Relaxed structures from a DFT study of Ti on Ru's site at the basal ⟨a⟩ edge dislocation in Ru (P63/mmc)

They can include metastable forms and reference structures, such as a clean host or a free molecule. Learned potentials proposed many of the starting structures, and made any amorphous part.

The defect in the dipole's cell (Ru743Ti), relaxed in PBEsol with the first 500 atoms held:
744
Lattice="41.8698 0 0 0.0729 25.5336 2.3305 0 0 9.3219" pbc="T T T"
Ru 9.901 5.577 0.554
Ru 4.471 1.298 0.74
Ru 15.733 1.311 0.733
Ru 7.262 1.406 0.698
Ru 10.095 1.443 0.69
Ru 12.938 1.419 0.696
Ru 4.173 5.471 0.749
Ru 16.022 5.474 0.738
Ru 7.103 5.578 0.681
Ru 13.245 5.621 0.669
Ru 21.319 1.009 0.784
Ru 40.768 1.008 0.784
Ru 1.676 1.15 0.764
Ru 18.534 1.159 0.763
Ru 26.981 4.971 0.786
Ru 35.134 4.976 0.785
Ru 24.264 5.072 0.781
Ru 37.849 5.077 0.781
Ru 21.541 5.201 0.775
Ru 40.57 5.202 0.775
Ru 1.43 5.335 0.768
Ru 18.815 5.339 0.767
Ru 8.628 3.496 1.405
Ru 11.547 3.532 1.365
Ru 0.19 3.17 1.537
Ru 20.036 3.173 1.536
Ru 2.963 3.311 1.514
Ru 17.249 3.324 1.504
Ru 5.788 3.47 1.456
Ru 14.428 3.473 1.461
Ru 31.063 7.032 1.546
Ru 25.691 7.139 1.548
Ru 28.376 7.061 1.546
Ru 33.751 7.065 1.547
Ru 36.436 7.144 1.549
Ru 23.187 11.537 1.545
Ru 38.963 11.541 1.546
Ru 22.799 3.031 1.552
Ru 39.3 3.033 1.553
Ru 23.013 7.254 1.551
Ru 39.115 7.257 1.551
Ru 20.35 7.39 1.56
Ru 41.782 7.389 1.557
Ru 2.553 7.53 1.575
Ru 17.712 7.539 1.58
Ru 5.15 7.698 1.622
Ru 15.136 7.723 1.636
Ru 20.576 11.691 1.563
Ru 41.578 11.687 1.561
Ru 2.316 11.837 1.58
Ru 17.971 11.848 1.583
Ru 4.92 11.984 1.602
Ru 15.368 11.998 1.605
Ru 7.533 12.089 1.621
Ru 10.146 12.115 1.636
Ru 12.755 12.094 1.623
Ru 20.738 16.004 1.55
Ru 41.43 16 1.55
Ru 2.19 16.139 1.56
Ru 18.112 16.15 1.561
Ru 4.835 16.262 1.568
Ru 7.493 16.35 1.574
Ru 15.468 16.273 1.569
Ru 10.153 16.38 1.577
Ru 12.812 16.356 1.575
Ru 7.663 7.888 1.708
Ru 12.62 7.874 1.74
Ru 10.159 7.818 1.769
Ru 11.422 5.6 2.842
Ru 8.68 5.588 2.918
Ru 8.665 1.425 3.028
Ru 11.523 1.447 3.008
Ru 14.332 1.374 3.049
Ru 5.598 5.536 3.048
Ru 0.287 1.079 3.105
Ru 19.927 1.083 3.104
Ru 3.072 1.224 3.084
Ru 17.135 1.235 3.081
Ru 5.876 1.366 3.051
Ru 28.34 4.937 3.118
Ru 33.775 4.941 3.117
Ru 25.622 5.018 3.114
Ru 36.492 5.023 3.114
Ru 22.904 5.135 3.109
Ru 39.209 5.138 3.109
Ru 0.062 5.268 3.103
Ru 20.179 5.269 3.102
Ru 2.804 5.402 3.094
Ru 17.424 5.408 3.087
Ru 14.637 5.551 3.055
Ru 28.409 9.181 3.082
Ru 31.069 9.156 3.08
Ru 33.728 9.185 3.083
Ru 25.753 9.265 3.088
Ru 36.386 9.271 3.089
Ru 23.11 9.389 3.096
Ru 39.031 9.393 3.096
Ru 20.483 9.535 3.108
Ru 41.662 9.532 3.106
Ru 2.405 9.682 3.123
Ru 17.877 9.694 3.126
Ru 20.646 13.848 3.094
Ru 41.514 13.845 3.095
Ru 2.259 13.991 3.11
Ru 18.035 14.002 3.112
Ru 4.883 14.128 3.126
Ru 15.413 14.139 3.127
Ru 7.516 14.218 3.138
Ru 12.781 14.225 3.141
Ru 10.149 14.255 3.145
Ru 2.106 18.274 3.105
Ru 18.208 18.285 3.106
Ru 4.784 18.389 3.108
Ru 15.529 18.399 3.109
Ru 7.47 18.469 3.11
Ru 10.157 18.503 3.111
Ru 12.845 18.476 3.11
Ru 1.918 22.499 3.104
Ru 18.419 22.509 3.104
Ru 4.67 22.621 3.091
Ru 15.664 22.633 3.09
Ru 7.418 22.709 3.08
Ru 10.166 22.745 3.076
Ru 12.916 22.717 3.08
Ru 4.992 9.849 3.151
Ru 15.295 9.866 3.158
Ru 7.577 9.971 3.202
Ru 10.145 9.992 3.228
Ru 12.716 9.982 3.209
Ru 10.095 3.496 3.707
Ru 12.965 3.523 3.729
Ru 4.374 3.387 3.818
Ru 15.847 3.402 3.819
Ru 7.219 3.535 3.766
Ru 6.004 24.78 3.836
Ru 14.339 24.794 3.835
Ru 8.776 24.852 3.818
Ru 11.563 24.857 3.816
Ru 24.178 2.965 3.89
Ru 37.924 2.969 3.89
Ru 21.42 3.101 3.875
Ru 40.679 3.101 3.876
Ru 1.574 3.241 3.858
Ru 18.645 3.248 3.851
Ru 29.719 7.038 3.877
Ru 32.407 7.041 3.877
Ru 27.032 7.095 3.877
Ru 35.094 7.098 3.878
Ru 24.351 7.192 3.88
Ru 37.776 7.198 3.88
Ru 21.679 7.32 3.885
Ru 40.451 7.322 3.884
Ru 1.236 7.458 3.894
Ru 19.028 7.463 3.896
Ru 3.858 7.61 3.922
Ru 16.419 7.627 3.931
Ru 24.496 11.463 3.868
Ru 37.652 11.47 3.869
Ru 21.881 11.614 3.884
Ru 40.271 11.614 3.884
Ru 1.012 11.762 3.901
Ru 19.273 11.769 3.903
Ru 3.618 11.914 3.922
Ru 16.671 11.926 3.925
Ru 6.225 12.043 3.942
Ru 14.065 12.057 3.946
Ru 0.873 16.07 3.886
Ru 19.427 16.079 3.886
Ru 3.511 16.205 3.895
Ru 16.792 16.215 3.895
Ru 6.163 16.311 3.901
Ru 14.141 16.321 3.902
Ru 8.823 16.374 3.906
Ru 11.482 16.376 3.906
Ru 0.649 20.329 3.881
Ru 19.677 20.339 3.882
Ru 3.369 20.455 3.876
Ru 16.955 20.466 3.876
Ru 6.086 20.557 3.871
Ru 8.803 20.618 3.868
Ru 11.521 20.618 3.868
Ru 14.239 20.567 3.871
Ru 0.451 24.524 3.873
Ru 19.899 24.53 3.872
Ru 3.228 24.663 3.855
Ru 17.116 24.674 3.852
Ru 6.408 7.809 3.983
Ru 13.884 7.835 4.021
Ru 8.841 12.116 3.961
Ru 11.449 12.112 3.962
Ru 8.9 7.882 4.086
Ru 11.399 7.853 4.086
Ru 10.269 5.571 5.209
Ru 13.051 5.58 5.301
Ru 21.319 1.009 5.445
Ru 40.768 1.008 5.445
Ru 1.677 1.151 5.426
Ru 18.533 1.158 5.423
Ru 4.471 1.296 5.399
Ru 15.732 1.314 5.398
Ru 7.263 1.408 5.362
Ru 10.099 1.441 5.35
Ru 12.938 1.415 5.354
Ru 26.981 4.971 5.446
Ru 35.133 4.976 5.447
Ru 24.264 5.072 5.442
Ru 37.85 5.078 5.442
Ru 21.542 5.2 5.436
Ru 40.57 5.203 5.437
Ru 1.424 5.335 5.429
Ru 18.805 5.34 5.428
Ru 4.2 5.466 5.408
Ru 16.055 5.485 5.403
Ru 6.974 5.611 5.356
Ru 27.08 9.217 5.416
Ru 29.738 9.161 5.411
Ru 32.398 9.161 5.412
Ru 35.058 9.222 5.416
Ru 24.429 9.324 5.422
Ru 37.711 9.328 5.423
Ru 21.794 9.461 5.431
Ru 40.349 9.462 5.431
Ru 1.101 9.605 5.444
Ru 19.177 9.613 5.447
Ru 21.949 13.77 5.415
Ru 40.21 13.77 5.416
Ru 0.951 13.918 5.433
Ru 19.341 13.926 5.434
Ru 3.57 14.062 5.449
Ru 0.77 18.21 5.434
Ru 19.542 18.219 5.433
Ru 3.444 18.335 5.437
Ru 16.87 18.346 5.438
Ru 6.126 18.435 5.439
Ru 14.188 18.442 5.44
Ru 8.813 18.493 5.441
Ru 11.502 18.498 5.441
Ru 0.54 22.431 5.442
Ru 19.799 22.439 5.442
Ru 3.295 22.563 5.428
Ru 17.041 22.574 5.428
Ru 6.044 22.671 5.416
Ru 8.793 22.734 5.408
Ru 11.54 22.739 5.406
Ru 14.29 22.681 5.415
Ru 3.703 9.761 5.466
Ru 16.585 9.782 5.469
Ru 6.28 9.925 5.505
Ru 14.003 9.938 5.516
Ru 16.725 14.076 5.45
Ru 6.198 14.183 5.463
Ru 8.833 14.246 5.474
Ru 14.098 14.19 5.466
Ru 11.465 14.251 5.474
Ru 8.864 9.995 5.552
Ru 11.425 9.997 5.553
Ru 8.654 3.524 6.037
Ru 5.778 3.46 6.131
Ru 11.563 3.492 6.06
Ru 14.411 3.491 6.104
Ru 10.173 24.868 6.145
Ru 22.8 3.03 6.213
Ru 39.301 3.033 6.214
Ru 0.189 3.17 6.199
Ru 20.034 3.174 6.195
Ru 2.968 3.313 6.171
Ru 17.253 3.323 6.17
Ru 31.063 7.032 6.207
Ru 25.691 7.139 6.209
Ru 28.375 7.061 6.207
Ru 33.75 7.065 6.208
Ru 36.436 7.144 6.209
Ru 23.013 7.254 6.212
Ru 39.115 7.258 6.212
Ru 20.35 7.39 6.219
Ru 41.782 7.389 6.219
Ru 2.556 7.528 6.234
Ru 17.717 7.541 6.242
Ru 23.187 11.538 6.206
Ru 38.963 11.541 6.207
Ru 20.576 11.691 6.224
Ru 41.578 11.687 6.222
Ru 2.316 11.837 6.241
Ru 17.971 11.849 6.244
Ru 20.739 16.005 6.21
Ru 41.43 15.999 6.211
Ru 2.19 16.139 6.221
Ru 18.112 16.15 6.222
Ru 4.835 16.262 6.229
Ru 7.493 16.349 6.235
Ru 15.468 16.273 6.23
Ru 10.152 16.38 6.238
Ru 12.812 16.356 6.235
Ru 2.01 20.394 6.209
Ru 18.316 20.404 6.209
Ru 4.727 20.509 6.204
Ru 15.597 20.52 6.204
Ru 7.445 20.594 6.2
Ru 10.162 20.626 6.198
Ru 12.879 20.6 6.2
Ru 21.291 24.456 6.213
Ru 40.931 24.453 6.213
Ru 1.84 24.595 6.194
Ru 18.507 24.604 6.193
Ru 4.617 24.726 6.174
Ru 15.727 24.736 6.174
Ru 7.388 24.823 6.159
Ru 12.949 24.831 6.153
Ru 5.148 7.696 6.282
Ru 15.139 7.734 6.302
Ru 4.92 11.984 6.263
Ru 15.369 11.998 6.266
Ru 7.533 12.088 6.28
Ru 10.145 12.115 6.297
Ru 12.755 12.094 6.286
Ru 10.139 7.82 6.431
Ru 7.669 7.877 6.381
Ru 12.633 7.89 6.387
Ru 8.727 5.606 7.514
Ru 11.46 5.591 7.553
Ru 3.073 1.223 7.745
Ru 17.135 1.237 7.741
Ru 5.872 1.363 7.715
Ru 8.673 1.441 7.674
Ru 11.529 1.432 7.689
Ru 14.325 1.382 7.705
Ru 5.578 5.539 7.727
Ru 14.614 5.551 7.693
Ru 28.409 9.181 7.743
Ru 31.068 9.156 7.74
Ru 33.728 9.184 7.744
Ru 25.753 9.266 7.749
Ru 7.418 22.709 7.742
Ru 10.167 22.744 7.737
Ru 12.915 22.716 7.74
Ru 0.286 1.079 7.766
Ru 19.926 1.083 7.765
Ru 28.34 4.937 7.779
Ru 33.775 4.941 7.779
Ru 25.622 5.018 7.775
Ru 36.492 5.023 7.775
Ru 22.904 5.135 7.77
Ru 39.209 5.138 7.77
Ru 0.06 5.268 7.764
Ru 20.178 5.269 7.763
Ru 2.807 5.401 7.752
Ru 17.427 5.41 7.752
Ru 36.386 9.271 7.75
Ru 23.109 9.389 7.757
Ru 39.031 9.393 7.757
Ru 20.483 9.535 7.768
Ru 41.662 9.532 7.768
Ru 2.405 9.682 7.783
Ru 17.878 9.694 7.788
Ru 4.992 9.846 7.812
Ru 15.296 9.871 7.82
Ru 20.646 13.849 7.755
Ru 41.515 13.844 7.756
Ru 2.259 13.991 7.771
Ru 18.035 14.002 7.772
Ru 4.883 14.127 7.786
Ru 15.413 14.14 7.789
Ru 7.516 14.219 7.8
Ru 12.781 14.225 7.801
Ru 10.149 14.255 7.806
Ru 2.105 18.275 7.767
Ru 18.207 18.285 7.767
Ru 4.785 18.389 7.769
Ru 15.53 18.399 7.77
Ru 7.469 18.47 7.771
Ru 10.158 18.503 7.772
Ru 12.845 18.476 7.771
Ru 1.919 22.499 7.765
Ru 18.419 22.508 7.765
Ru 4.671 22.622 7.751
Ru 15.664 22.633 7.752
Ru 7.572 9.978 7.861
Ru 10.147 9.992 7.889
Ru 12.711 9.979 7.872
Ru 7.233 3.523 8.403
Ru 10.09 3.501 8.373
Ru 12.978 3.547 8.415
Ru 21.419 3.101 8.536
Ru 40.678 3.101 8.538
Ru 1.576 3.241 8.517
Ru 18.647 3.249 8.515
Ru 4.365 3.387 8.488
Ru 15.836 3.402 8.469
Ru 29.719 7.039 8.538
Ru 32.407 7.04 8.538
Ru 27.032 7.094 8.539
Ru 35.094 7.1 8.539
Ru 24.351 7.193 8.541
Ru 37.776 7.197 8.541
Ru 21.679 7.32 8.545
Ru 40.451 7.322 8.545
Ru 24.496 11.464 8.529
Ru 37.652 11.469 8.53
Ru 21.881 11.613 8.545
Ru 40.271 11.614 8.545
Ru 0.873 16.071 8.547
Ru 19.428 16.078 8.547
Ru 0.649 20.33 8.542
Ru 19.678 20.338 8.543
Ru 3.37 20.455 8.537
Ru 16.956 20.466 8.537
Ru 6.086 20.557 8.532
Ru 8.803 20.615 8.529
Ru 11.521 20.622 8.529
Ru 14.238 20.566 8.532
Ru 0.45 24.524 8.534
Ru 19.899 24.531 8.533
Ru 3.229 24.663 8.515
Ru 17.116 24.675 8.513
Ru 6.003 24.781 8.498
Ru 8.778 24.85 8.479
Ru 14.338 24.793 8.495
Ru 11.565 24.858 8.479
Ru 24.178 2.964 8.551
Ru 37.923 2.969 8.551
Ru 1.237 7.458 8.554
Ru 19.03 7.463 8.559
Ru 3.858 7.607 8.583
Ru 16.42 7.631 8.595
Ru 1.012 11.762 8.562
Ru 19.273 11.769 8.564
Ru 3.618 11.912 8.583
Ru 16.671 11.928 8.587
Ru 6.224 12.047 8.604
Ru 8.841 12.112 8.62
Ru 11.449 12.118 8.625
Ru 14.064 12.053 8.607
Ru 3.511 16.204 8.556
Ru 16.792 16.216 8.557
Ru 6.163 16.312 8.562
Ru 14.141 16.32 8.564
Ru 8.823 16.373 8.567
Ru 11.483 16.377 8.567
Ru 6.411 7.811 8.66
Ru 13.888 7.837 8.66
Ru 8.905 7.877 8.739
Ru 11.405 7.865 8.753
Ru 27.08 9.218 10.076
Ru 29.738 9.159 10.072
Ru 32.398 9.162 10.073
Ru 35.058 9.221 10.077
Ru 24.429 9.323 10.083
Ru 37.71 9.328 10.084
Ru 21.794 9.461 10.093
Ru 40.349 9.461 10.092
Ru 1.102 9.605 10.105
Ru 19.177 9.613 10.107
Ru 3.701 9.763 10.126
Ru 16.581 9.779 10.133
Ru 21.949 13.771 10.076
Ru 40.21 13.77 10.077
Ru 0.951 13.918 10.094
Ru 19.341 13.926 10.095
Ru 3.57 14.063 10.11
Ru 16.725 14.075 10.112
Ru 6.198 14.181 10.124
Ru 8.833 14.248 10.134
Ru 11.465 14.249 10.136
Ru 14.098 14.192 10.126
Ru 0.77 18.21 10.094
Ru 19.542 18.219 10.095
Ru 3.444 18.335 10.098
Ru 16.87 18.346 10.099
Ru 6.126 18.434 10.101
Ru 14.188 18.444 10.101
Ru 8.813 18.495 10.102
Ru 11.502 18.497 10.102
Ru 0.54 22.431 10.102
Ru 19.8 22.439 10.104
Ru 3.295 22.563 10.089
Ru 17.041 22.575 10.089
Ru 6.044 22.671 10.077
Ru 8.793 22.735 10.068
Ru 11.541 22.739 10.069
Ru 14.289 22.68 10.076
Ru 6.283 9.923 10.167
Ru 14.004 9.938 10.177
Ru 8.863 10.001 10.21
Ru 11.424 9.991 10.218
Ru 4.617 24.724 10.837
Ru 15.725 24.739 10.833
Ru 7.392 24.823 10.816
Ru 12.953 24.833 10.817
Ru 10.167 24.869 10.807
Ru 2.01 20.394 10.87
Ru 18.316 20.404 10.87
Ru 4.728 20.509 10.865
Ru 15.597 20.52 10.865
Ru 7.445 20.593 10.861
Ru 10.162 20.626 10.859
Ru 12.88 20.6 10.861
Ru 21.292 24.456 10.874
Ru 40.932 24.453 10.874
Ru 1.84 24.595 10.855
Ru 18.506 24.604 10.854
Ru 29.665 0.642 0.812
Ru 32.43 0.648 0.812
Ru 26.881 0.742 0.807
Ru 35.216 0.753 0.806
Ru 24.097 0.873 0.797
Ru 37.995 0.878 0.796
Ru 29.7 4.907 0.785
Ru 32.413 4.911 0.785
Ru 28.437 11.307 1.526
Ru 31.072 11.274 1.522
Ru 33.709 11.311 1.527
Ru 25.806 11.401 1.535
Ru 36.34 11.409 1.536
Ru 31.074 15.508 1.48
Ru 33.653 15.55 1.499
Ru 28.507 15.553 1.49
Ru 25.931 15.687 1.524
Ru 36.226 15.702 1.527
Ru 23.346 15.85 1.54
Ru 38.816 15.853 1.542
Ru 28.309 2.808 1.568
Ru 31.051 2.761 1.57
Ru 33.794 2.814 1.567
Ru 25.557 2.905 1.561
Ru 36.546 2.913 1.561
Ru 31.066 17.682 2.921
Ru 31.078 13.399 3.049
Ru 28.611 17.648 3.007
Ru 33.536 17.672 2.999
Ru 31.042 0.631 3.144
Ru 28.278 0.678 3.142
Ru 33.823 0.692 3.138
Ru 25.489 0.804 3.133
Ru 36.606 0.812 3.131
Ru 22.706 0.941 3.12
Ru 39.383 0.943 3.119
Ru 31.057 4.903 3.114
Ru 28.461 13.434 3.055
Ru 33.692 13.441 3.059
Ru 25.853 13.545 3.065
Ru 36.3 13.555 3.067
Ru 23.252 13.694 3.079
Ru 38.904 13.698 3.081
Ru 26.093 17.837 3.05
Ru 36.068 17.859 3.059
Ru 23.503 18.004 3.086
Ru 38.67 18.007 3.091
Ru 20.87 18.147 3.1
Ru 41.311 18.14 3.101
Ru 23.939 22.227 3.133
Ru 38.278 22.229 3.132
Ru 21.174 22.369 3.117
Ru 41.039 22.364 3.115
Ru 29.623 21.938 3.197
Ru 32.629 21.946 3.208
Ru 26.748 22.09 3.164
Ru 35.486 22.1 3.155
Ru 29.794 15.513 3.808
Ru 32.362 15.522 3.811
Ru 27.217 15.606 3.838
Ru 34.939 15.621 3.845
Ru 26.935 2.85 3.894
Ru 29.68 2.778 3.899
Ru 32.422 2.783 3.897
Ru 35.169 2.859 3.893
Ru 27.12 11.345 3.86
Ru 29.755 11.281 3.852
Ru 32.391 11.284 3.853
Ru 35.026 11.351 3.862
Ru 24.642 15.77 3.863
Ru 37.516 15.78 3.865
Ru 22.045 15.928 3.877
Ru 40.12 15.927 3.878
Ru 34.335 19.935 3.946
Ru 25.131 20.069 3.9
Ru 37.072 20.074 3.897
Ru 22.391 20.202 3.889
Ru 39.811 20.198 3.888
Ru 31.118 24.001 3.943
Ru 28.29 24.105 3.922
Ru 33.955 24.12 3.917
Ru 25.465 24.245 3.901
Ru 36.766 24.254 3.9
Ru 22.677 24.388 3.888
Ru 39.549 24.388 3.886
Ru 27.926 19.943 3.952
Ti 31.111 19.919 4.072
Ru 29.866 17.609 5.304
Ru 32.293 17.623 5.3
Ru 27.359 17.745 5.344
Ru 29.7 4.909 5.446
Ru 32.414 4.909 5.445
Ru 29.768 13.405 5.379
Ru 32.386 13.408 5.379
Ru 27.154 13.48 5.389
Ru 34.998 13.493 5.392
Ru 24.553 13.619 5.402
Ru 37.602 13.624 5.404
Ru 34.8 17.767 5.375
Ru 24.811 17.928 5.406
Ru 37.36 17.935 5.413
Ru 22.192 18.076 5.425
Ru 39.986 18.074 5.426
Ru 29.667 0.645 5.475
Ru 26.884 0.738 5.469
Ru 32.432 0.651 5.473
Ru 35.216 0.752 5.466
Ru 24.098 0.872 5.457
Ru 37.995 0.877 5.457
Ru 28.173 22.008 5.515
Ru 34.068 22.023 5.497
Ru 25.333 22.156 5.475
Ru 36.887 22.163 5.474
Ru 22.555 22.298 5.455
Ru 39.66 22.297 5.451
Ru 31.114 21.882 5.575
Ru 28.503 15.539 6.148
Ru 31.081 15.497 6.135
Ru 28.309 2.806 6.228
Ru 31.052 2.769 6.231
Ru 33.794 2.814 6.228
Ru 25.558 2.905 6.221
Ru 36.547 2.913 6.221
Ru 28.437 11.302 6.186
Ru 31.073 11.275 6.184
Ru 33.709 11.309 6.188
Ru 25.806 11.401 6.196
Ru 36.34 11.409 6.197
Ru 33.65 15.556 6.157
Ru 25.931 15.687 6.185
Ru 36.226 15.701 6.188
Ru 23.346 15.85 6.2
Ru 38.816 15.854 6.202
Ru 35.688 20.015 6.246
Ru 23.751 20.134 6.225
Ru 38.451 20.134 6.223
Ru 21.031 20.269 6.216
Ru 41.168 20.263 6.216
Ru 32.539 24.069 6.246
Ru 26.873 24.166 6.239
Ru 35.365 24.18 6.237
Ru 24.069 24.316 6.225
Ru 38.16 24.321 6.224
Ru 29.263 19.842 6.341
Ru 32.956 19.87 6.319
Ru 26.518 20.007 6.25
Ru 29.698 24.039 6.269
Ru 28.597 17.637 7.649
Ru 31.037 17.65 7.605
Ru 28.46 13.434 7.715
Ru 31.076 13.396 7.71
Ru 33.692 13.44 7.717
Ru 25.852 13.544 7.725
Ru 36.3 13.555 7.728
Ru 23.252 13.694 7.74
Ru 38.904 13.698 7.742
Ru 33.543 17.657 7.665
Ru 26.088 17.838 7.716
Ru 36.063 17.857 7.723
Ru 23.503 18.004 7.748
Ru 31.047 0.634 7.805
Ru 28.274 0.681 7.798
Ru 33.821 0.696 7.803
Ru 25.49 0.805 7.793
Ru 36.606 0.816 7.79
Ru 22.706 0.941 7.781
Ru 39.384 0.943 7.781
Ru 31.057 4.901 7.776
Ru 38.67 18.006 7.75
Ru 20.869 18.146 7.761
Ru 41.311 18.141 7.762
Ru 32.64 21.972 7.845
Ru 26.743 22.088 7.822
Ru 35.482 22.096 7.823
Ru 23.942 22.226 7.795
Ru 38.279 22.23 7.79
Ru 21.172 22.369 7.777
Ru 41.038 22.364 7.777
Ru 29.671 21.882 7.889
Ru 27.12 11.346 8.522
Ru 29.754 11.282 8.515
Ru 32.391 11.284 8.516
Ru 35.026 11.353 8.523
Ru 29.791 15.514 8.467
Ru 32.358 15.519 8.469
Ru 27.213 15.6 8.503
Ru 34.936 15.62 8.506
Ru 24.641 15.77 8.523
Ru 37.518 15.779 8.526
Ru 22.044 15.928 8.538
Ru 40.119 15.927 8.539
Ru 39.807 20.198 8.549
Ru 22.677 24.387 8.548
Ru 39.55 24.388 8.548
Ru 29.681 2.778 8.56
Ru 32.421 2.782 8.56
Ru 26.935 2.851 8.555
Ru 35.17 2.859 8.555
Ru 27.885 19.926 8.614
Ru 34.243 19.969 8.609
Ru 25.139 20.072 8.563
Ru 37.087 20.071 8.56
Ru 22.387 20.202 8.55
Ru 31.122 24.016 8.599
Ru 28.301 24.086 8.575
Ru 33.957 24.119 8.576
Ru 25.467 24.243 8.563
Ru 36.766 24.252 8.56
Ru 31.475 19.861 8.708
Ru 29.865 17.635 9.929
Ru 29.769 13.41 10.04
Ru 32.383 13.416 10.043
Ru 32.291 17.615 9.969
Ru 27.354 17.74 10.023
Ru 34.799 17.76 10.024
Ru 27.156 13.484 10.052
Ru 34.998 13.49 10.052
Ru 24.553 13.618 10.063
Ru 37.602 13.626 10.065
Ru 24.811 17.927 10.065
Ru 37.361 17.937 10.072
Ru 22.191 18.076 10.086
Ru 39.986 18.073 10.088
Ru 25.336 22.158 10.14
Ru 36.887 22.162 10.132
Ru 22.555 22.298 10.115
Ru 39.66 22.298 10.113
Ru 31.118 21.877 10.24
Ru 28.165 22.01 10.17
Ru 34.067 22.046 10.175
Ru 26.525 20.009 10.916
Ru 35.683 20.016 10.898
Ru 23.75 20.134 10.885
Ru 38.451 20.135 10.885
Ru 21.032 20.269 10.877
Ru 41.167 20.263 10.876
Ru 32.518 24.048 10.916
Ru 29.71 24.051 10.912
Ru 26.87 24.171 10.9
Ru 35.37 24.189 10.9
Ru 24.069 24.317 10.886
Ru 38.158 24.321 10.884
Ru 29.273 19.842 10.97
Ru 32.931 19.869 10.951
